Relaxed structures from a DFT study of these cases, among others:
- the reaction ScCl* + F* + HCl(g) → ScCl2* + HF(g) at a top Sc atom (originally bonded to 5 F) on ScF3(100) at its fivefold site
- the reaction ScCl2* + F* → Sc vacancy + ScFCl2(g) at a top Sc atom (originally bonded to 5 F) on ScF3(100) at its fivefold site
- the reaction Sc* + 3 F* → Sc vacancy + ScF3(g) at a top Sc atom (originally bonded to 5 F) on ScF3(100) at its fivefold site
- the reaction Sc* + 3 F* + 2 HCl(g) → Sc vacancy + ScFCl2(g) + 2 HF(g) at a top Sc atom (originally bonded to 5 F) on ScF3(100) at its fivefold site
- the etch reaction ScF3(s) + 2 HCl(g) → ScFCl2(g) + 2 HF(g) of bulk ScF3 (Pm-3m)
- the reaction ScCl* + F* + SiCl4(g) → ScCl2* + SiFCl3(g) at a top Sc atom (originally bonded to 5 F) on ScF3(100) at its fivefold site
- the reaction Sc* + 3 F* + 2 SiCl4(g) → Sc vacancy + ScFCl2(g) + 2 SiFCl3(g) at a top Sc atom (originally bonded to 5 F) on ScF3(100) at its fivefold site
- a top Sc atom (originally bonded to 5 F) carrying 1 Cl (the surface has 1 F fewer) on ScF3(100) at its fivefold site

They can include metastable forms and reference structures, such as a clean host or a free molecule. Learned potentials proposed many of the starting structures, and made any amorphous part.

A slab (2 Cl, 88 F and 30 Sc atoms), relaxed in r2SCAN+rVV10 with the first 35 atoms held:
120
Lattice="12.7155 0 0 0 12.7155 0 0 0 32.5" pbc="T T F"
F 8.837 1.39 6.002
F 1.21 3.934 6.002
F 6.298 6.477 6
F 11.379 9.02 6.001
F 3.749 11.561 6.002
Sc 8.912 1.263 7.825
Sc 1.282 3.806 7.824
Sc 6.368 6.349 7.822
Sc 11.455 8.892 7.823
Sc 3.825 11.435 7.824
F 10.866 0.598 7.906
F 0.639 1.844 7.917
F 3.237 3.141 7.907
F 5.725 4.387 7.915
F 8.323 5.684 7.906
F 10.812 6.931 7.918
F 0.694 8.227 7.903
F 3.183 9.474 7.919
F 5.78 10.771 7.904
F 8.268 12.017 7.918
F 4.487 0.663 8.087
F 6.963 1.904 8.101
F 9.573 3.205 8.089
F 12.049 4.447 8.099
F 1.943 5.748 8.091
F 4.419 6.989 8.096
F 7.029 8.292 8.088
F 9.506 9.533 8.1
F 12.117 10.835 8.087
F 1.877 12.076 8.102
Sc 0.005 0.001 8.293
Sc 5.091 2.544 8.293
Sc 10.177 5.087 8.293
Sc 2.548 7.63 8.292
Sc 7.634 10.173 8.293
F 8.971 1.128 10.013
F 1.335 3.69 9.988
F 6.433 6.216 9.97
F 11.515 8.788 9.978
F 3.918 11.32 9.975
F 12.618 0.242 10.19
F 5.003 2.679 10.207
F 10.104 5.213 10.202
F 2.469 7.745 10.209
F 7.548 10.354 10.205
F 12.155 10.816 11.826
F 1.927 12.14 11.846
F 9.617 3.17 11.912
Sc 1.293 3.794 11.941
Sc 6.374 6.358 11.921
F 7.035 8.259 11.927
Sc 11.453 8.91 11.949
Sc 3.815 11.442 11.928
F 4.504 0.623 12.039
Sc 8.92 1.274 11.99
F 7.01 1.945 11.959
F 12.116 4.504 12.045
F 1.969 5.693 12.04
F 4.469 7.027 11.995
F 9.538 9.572 12.002
F 10.766 7.007 12.107
F 10.808 0.569 12.243
F 0.603 1.913 12.233
F 3.18 3.127 12.207
F 5.701 4.473 12.21
Sc 10.188 5.078 12.234
F 8.265 5.685 12.22
F 0.62 8.201 12.222
F 3.14 9.553 12.195
F 5.694 10.777 12.227
Sc 0.016 12.695 12.206
Sc 5.115 2.537 12.266
Sc 2.55 7.62 12.269
Sc 7.628 10.172 12.257
F 8.24 12.097 12.287
F 11.478 9.347 13.95
F 8.778 1.571 14.035
F 1.254 3.854 14.026
F 6.342 6.531 13.993
F 3.604 11.597 14.006
F 5.207 2.444 14.225
F 10.165 4.687 14.192
F 2.652 7.505 14.221
F 7.576 9.927 14.195
F 0.376 12.41 14.151
F 10.962 7.023 14.761
F 10.954 0.715 15.097
Sc 11.399 8.728 15.837
F 8.434 12.01 15.838
Sc 9.121 1.138 15.94
Sc 1.351 3.748 15.933
Sc 6.42 6.375 15.902
Sc 3.719 11.467 15.921
Sc 10.417 5.544 16.011
F 8.424 6.031 16.037
F 3.216 3.111 16.119
F 5.969 4.45 16.126
F 0.595 8.146 16.053
F 9.527 9.369 16.138
F 3.142 9.576 16.132
F 5.612 10.834 16.079
Sc 12.544 12.639 16.085
F 0.592 1.884 16.228
F 12.249 4.646 16.19
F 4.534 6.899 16.239
F 12.077 10.668 16.215
F 4.415 0.578 16.277
F 7.167 1.683 16.258
Sc 5.261 2.477 16.348
F 2.022 5.58 16.289
Sc 2.561 7.584 16.35
Sc 7.611 10.169 16.303
F 6.899 8.233 16.399
F 1.827 12.085 16.431
Cl 9.601 3.381 17.04
F 10.898 7.137 17.153
Cl 10.799 0.271 17.846
F 7.633 10.478 18.106
F 5.145 2.647 18.165
F 2.523 7.702 18.176

A slab (2 Cl, 88 F and 30 Sc atoms), relaxed in r2SCAN+rVV10 with the first 35 atoms held:
120
Lattice="12.7155 0 0 0 12.7155 0 0 0 32.5" pbc="T T F"
F 8.837 1.39 6.002
F 1.21 3.934 6.002
F 6.298 6.477 6
F 11.379 9.02 6.001
F 3.749 11.561 6.002
Sc 8.912 1.263 7.825
Sc 1.282 3.806 7.824
Sc 6.368 6.349 7.822
Sc 11.455 8.892 7.823
Sc 3.825 11.435 7.824
F 10.866 0.598 7.906
F 0.639 1.844 7.917
F 3.237 3.141 7.907
F 5.725 4.387 7.915
F 8.323 5.684 7.906
F 10.812 6.931 7.918
F 0.694 8.227 7.903
F 3.183 9.474 7.919
F 5.78 10.771 7.904
F 8.268 12.017 7.918
F 4.487 0.663 8.087
F 6.963 1.904 8.101
F 9.573 3.205 8.089
F 12.049 4.447 8.099
F 1.943 5.748 8.091
F 4.419 6.989 8.096
F 7.029 8.292 8.088
F 9.506 9.533 8.1
F 12.117 10.835 8.087
F 1.877 12.076 8.102
Sc 0.005 0.001 8.293
Sc 5.091 2.544 8.293
Sc 10.177 5.087 8.293
Sc 2.548 7.63 8.292
Sc 7.634 10.173 8.293
F 8.948 1.151 10.004
F 1.305 3.696 9.972
F 6.404 6.179 9.969
F 11.499 8.738 9.97
F 3.911 11.309 9.976
F 12.66 0.189 10.199
F 5.066 2.697 10.206
F 10.135 5.259 10.214
F 2.478 7.775 10.208
F 7.546 10.361 10.199
F 7.015 8.262 11.786
F 9.574 3.179 11.933
Sc 1.277 3.803 11.927
Sc 6.371 6.357 11.917
Sc 11.458 8.893 11.918
F 12.133 10.798 11.869
Sc 3.828 11.441 11.927
F 4.496 0.628 11.981
Sc 8.915 1.263 11.983
F 1.94 5.717 11.988
F 4.461 7.009 12.012
F 9.542 9.548 12
F 1.929 12.104 11.96
F 6.998 1.919 12.075
F 3.171 3.149 12.107
F 12.094 4.482 12.052
F 10.808 0.58 12.205
F 0.617 1.914 12.234
F 8.262 5.712 12.204
F 0.627 8.229 12.211
F 3.169 9.548 12.21
Sc 7.63 10.144 12.222
F 8.25 12.061 12.201
Sc 5.092 2.544 12.262
F 5.717 4.472 12.258
Sc 10.175 5.071 12.282
F 10.797 7.011 12.29
Sc 2.553 7.621 12.269
F 5.72 10.78 12.253
Sc 0.012 12.696 12.25
F 8.931 1.487 14.022
F 1.317 3.948 13.993
F 6.359 6.633 13.991
F 11.452 9.254 13.958
F 3.74 11.607 13.999
F 7.539 9.527 14.126
F 4.965 2.456 14.209
F 10.164 4.833 14.234
F 2.616 7.519 14.226
F 0.116 12.485 14.191
F 8.183 11.809 14.958
F 10.842 7.053 15.645
Sc 11.466 8.916 15.845
F 10.686 0.304 15.899
Sc 8.751 0.823 15.885
Sc 1.29 3.795 15.906
Sc 6.388 6.403 15.9
Sc 3.782 11.46 15.911
F 6.905 1.592 15.955
F 0.595 1.931 15.986
F 5.798 4.505 16.011
Sc 7.645 10.18 16.037
F 8.265 5.817 16.12
F 0.589 8.218 16.105
F 3.208 9.569 16.121
F 5.695 10.772 16.078
F 12.17 4.485 16.236
F 9.549 9.47 16.201
Sc 5.124 2.528 16.331
F 3.133 3.137 16.253
Sc 10.238 5.205 16.336
F 1.955 5.641 16.273
F 4.532 6.985 16.277
F 1.928 12.029 16.285
Sc 12.666 12.696 16.321
F 4.392 0.568 16.355
Sc 2.555 7.609 16.368
F 12.114 10.698 16.385
F 6.989 8.28 16.474
Cl 9.463 2.909 17.066
Cl 8.182 11.874 17.798
F 10.395 5.9 18.026
F 12.588 0.255 18.126
F 5.308 2.705 18.14
F 2.51 7.743 18.191

A slab (2 Cl, 88 F and 30 Sc atoms), relaxed in r2SCAN+rVV10 with the first 35 atoms held:
120
Lattice="12.7155 0 0 0 12.7155 0 0 0 32.5" pbc="T T F"
F 8.837 1.39 6.002
F 1.21 3.934 6.002
F 6.298 6.477 6
F 11.379 9.02 6.001
F 3.749 11.561 6.002
Sc 8.912 1.263 7.825
Sc 1.282 3.806 7.824
Sc 6.368 6.349 7.822
Sc 11.455 8.892 7.823
Sc 3.825 11.435 7.824
F 10.866 0.598 7.906
F 0.639 1.844 7.917
F 3.237 3.141 7.907
F 5.725 4.387 7.915
F 8.323 5.684 7.906
F 10.812 6.931 7.918
F 0.694 8.227 7.903
F 3.183 9.474 7.919
F 5.78 10.771 7.904
F 8.268 12.017 7.918
F 4.487 0.663 8.087
F 6.963 1.904 8.101
F 9.573 3.205 8.089
F 12.049 4.447 8.099
F 1.943 5.748 8.091
F 4.419 6.989 8.096
F 7.029 8.292 8.088
F 9.506 9.533 8.1
F 12.117 10.835 8.087
F 1.877 12.076 8.102
Sc 0.005 0.001 8.293
Sc 5.091 2.544 8.293
Sc 10.177 5.087 8.293
Sc 2.548 7.63 8.292
Sc 7.634 10.173 8.293
F 8.891 1.156 10.015
F 1.25 3.718 9.981
F 6.423 6.227 9.976
F 11.5 8.797 9.986
F 3.856 11.351 9.974
F 0.018 0.19 10.2
F 5.132 2.639 10.206
F 10.14 5.2 10.207
F 2.48 7.733 10.208
F 7.589 10.32 10.208
F 12.184 10.804 11.848
F 9.59 3.18 11.908
Sc 1.28 3.788 11.936
Sc 6.368 6.355 11.927
Sc 3.813 11.428 11.929
Sc 8.92 1.275 11.992
F 3.166 3.099 11.953
F 1.971 5.683 12.029
F 4.472 7.031 12.014
F 7.045 8.246 11.984
Sc 11.458 8.914 11.962
F 10.796 0.548 12.067
F 4.526 0.612 12.058
F 10.751 7.012 12.107
F 9.544 9.586 12.059
F 5.695 10.748 12.13
F 1.935 12.149 12.07
F 0.575 1.926 12.242
F 7.006 1.953 12.178
Sc 5.083 2.541 12.236
F 5.689 4.463 12.196
F 12.115 4.511 12.152
Sc 10.18 5.083 12.244
F 8.256 5.682 12.204
F 0.615 8.175 12.208
F 3.123 9.544 12.175
Sc 2.543 7.608 12.269
Sc 7.628 10.174 12.268
F 8.206 12.109 12.288
Sc 12.71 12.698 12.259
F 9.176 1.434 14.041
F 1.481 3.811 14.026
F 6.329 6.433 14.017
F 11.525 9.329 13.967
F 3.787 11.494 13.999
F 4.678 2.652 14.184
F 10.093 4.683 14.2
F 2.641 7.481 14.219
F 7.5 9.985 14.211
F 12.645 12.582 14.222
F 10.905 7.02 14.765
F 6.965 2.058 15.115
Sc 8.689 1.283 15.95
Sc 1.377 3.725 15.939
Sc 6.4 6.356 15.928
Sc 11.379 8.734 15.856
Sc 3.73 11.422 15.911
F 8.104 12.119 15.9
Sc 10.411 5.534 16.009
F 4.398 0.611 16.127
F 0.577 1.927 16.126
Sc 5.247 2.458 16.11
F 12.266 4.644 16.108
F 8.391 5.982 16.075
F 0.573 8.114 16.05
F 9.487 9.38 16.066
F 3.145 9.537 16.104
F 10.572 0.542 16.215
F 4.521 6.884 16.245
F 5.592 10.803 16.249
F 1.868 12.037 16.217
F 5.861 4.426 16.274
F 2.038 5.563 16.3
Sc 2.536 7.568 16.348
Sc 7.586 10.162 16.332
F 11.991 10.621 16.339
F 3.261 3.105 16.443
F 6.876 8.213 16.371
Sc 12.542 12.619 16.356
Cl 9.613 3.367 17.064
F 10.875 7.124 17.159
Cl 6.783 1.612 17.871
F 7.747 10.353 18.143
F 12.671 0.088 18.169
F 2.521 7.683 18.176

A slab (2 Cl, 88 F and 30 Sc atoms), relaxed in r2SCAN+rVV10 with the first 35 atoms held:
120
Lattice="12.7155 0 0 0 12.7155 0 0 0 32.5" pbc="T T F"
F 8.837 1.39 6.002
F 1.21 3.934 6.002
F 6.298 6.477 6
F 11.379 9.02 6.001
F 3.749 11.561 6.002
Sc 8.912 1.263 7.825
Sc 1.282 3.806 7.824
Sc 6.368 6.349 7.822
Sc 11.455 8.892 7.823
Sc 3.825 11.435 7.824
F 10.866 0.598 7.906
F 0.639 1.844 7.917
F 3.237 3.141 7.907
F 5.725 4.387 7.915
F 8.323 5.684 7.906
F 10.812 6.931 7.918
F 0.694 8.227 7.903
F 3.183 9.474 7.919
F 5.78 10.771 7.904
F 8.268 12.017 7.918
F 4.487 0.663 8.087
F 6.963 1.904 8.101
F 9.573 3.205 8.089
F 12.049 4.447 8.099
F 1.943 5.748 8.091
F 4.419 6.989 8.096
F 7.029 8.292 8.088
F 9.506 9.533 8.1
F 12.117 10.835 8.087
F 1.877 12.076 8.102
Sc 0.005 0.001 8.293
Sc 5.091 2.544 8.293
Sc 10.177 5.087 8.293
Sc 2.548 7.63 8.292
Sc 7.634 10.173 8.293
F 8.992 1.24 10.005
F 1.316 3.73 9.976
F 6.464 6.321 9.975
F 11.548 8.898 9.969
F 3.913 11.341 9.974
F 12.617 0.088 10.21
F 5.004 2.598 10.201
F 10.062 5.097 10.208
F 2.465 7.743 10.21
F 7.527 10.184 10.216
Sc 1.287 3.81 11.932
Sc 6.366 6.356 11.929
F 10.883 6.973 11.867
Sc 11.452 8.894 11.925
Sc 3.826 11.442 11.927
F 1.895 12.024 11.935
Sc 8.921 1.269 11.987
F 5.789 4.428 12.01
F 1.859 5.744 12.044
F 4.44 6.96 11.999
F 9.521 9.477 12.044
F 8.334 12.053 12.001
F 4.42 0.652 12.072
F 0.709 1.892 12.148
F 6.989 1.875 12.051
F 3.201 3.24 12.149
F 12.064 4.393 12.08
F 12.031 10.819 12.146
F 10.852 0.701 12.23
F 9.51 3.217 12.155
Sc 10.189 5.113 12.242
F 8.289 5.779 12.23
F 0.655 8.323 12.217
F 6.959 8.275 12.213
F 3.239 9.522 12.172
F 5.737 10.851 12.221
Sc 5.102 2.549 12.259
Sc 2.551 7.631 12.276
Sc 7.644 10.191 12.29
Sc 0.021 12.712 12.27
F 8.787 1.111 14.028
F 1.267 3.865 14.011
F 6.187 6.164 13.98
F 11.313 8.74 14.006
F 3.679 11.531 13.992
F 5.085 2.604 14.21
F 10.435 5.679 14.151
F 2.615 7.527 14.235
F 7.762 10.363 14.246
F 0.22 12.648 14.216
F 9.631 3.453 14.966
F 7.005 8.207 15.684
F 10.926 0.94 15.865
Sc 9.078 1.718 15.893
Sc 1.322 3.814 15.928
Sc 6.344 6.361 15.877
Sc 11.415 8.852 15.922
Sc 3.798 11.475 15.907
F 7.148 2.225 16.012
F 4.514 0.599 16.127
Sc 10.188 5.068 16.058
F 0.575 8.235 16.123
F 3.156 9.6 16.131
F 12.022 10.736 16.103
F 5.653 10.782 16.136
F 3.186 3.214 16.187
F 12.132 4.481 16.168
F 8.272 5.773 16.153
F 9.549 9.423 16.242
Sc 12.695 0.008 16.333
F 0.729 1.961 16.271
F 5.708 4.549 16.315
F 1.923 5.671 16.288
F 4.538 7.053 16.301
Sc 5.158 2.556 16.353
Sc 2.551 7.646 16.38
Sc 7.58 10.065 16.354
F 1.966 12.096 16.361
F 10.826 6.974 16.5
Cl 8.407 12.339 17.079
Cl 9.654 3.368 17.811
F 7.315 9.423 18.052
F 12.442 12.673 18.141
F 5.157 2.428 18.177
F 2.461 7.734 18.204

A molecule (2 Cl, 1 F and 1 Sc atoms), relaxed in r2SCAN+rVV10:
4
pbc="F F F"
Sc 0.008 -0.045 -0.085
F 0.134 -0.877 -1.696
Cl -1.562 -0.775 1.412
Cl 1.42 1.697 0.369
